Relaxed structures from a DFT study of the gas-phase protolysis RhCl3 + N2H4 → Rh(NH2NH)Cl2 + HCl

They can include metastable forms and fragments. Learned potentials proposed many of the starting structures.

A free molecule (2 Cl, 3 H, 2 N and 1 Rh atoms, singlet), relaxed in ωB97X-D3(BJ):
8
pbc="F F F"
Rh 0.679 0.819 -0.262
Cl 1.8 -0.969 0.451
Cl 2.366 1.847 -1.269
N -0.893 -0.205 -0.751
H -0.588 -1.163 -0.935
N -0.945 -0.032 0.617
H -0.689 -0.819 1.21
H -1.729 0.522 0.94

A free molecule (2 Cl, 3 H, 2 N and 1 Rh atoms, triplet), relaxed in ωB97X-D3(BJ):
8
pbc="F F F"
Rh 1.582 -0.157 -0.385
Cl 1.774 1.295 1.347
Cl 1.551 -1.568 -2.128
N -0.312 -0.386 -0.161
H -0.807 -0.994 -0.808
N -1.099 0.508 0.427
H -2.064 0.244 0.572
H -0.625 1.058 1.136

The reactants' complex (3 Cl, 4 H, 2 N and 1 Rh atoms, singlet), relaxed in ωB97X-D3(BJ):
10
pbc="F F F"
Rh 0.88 0.643 0.074
Cl 1.341 -0.557 2.007
Cl 0.048 1.652 -1.844
Cl 2.986 1.165 -0.333
N -0.33 -0.804 -0.349
H -0.132 -1.683 0.131
H -0.618 -0.85 -1.327
N -1.076 0.098 0.415
H -1.793 0.585 -0.117
H -1.307 -0.249 1.342
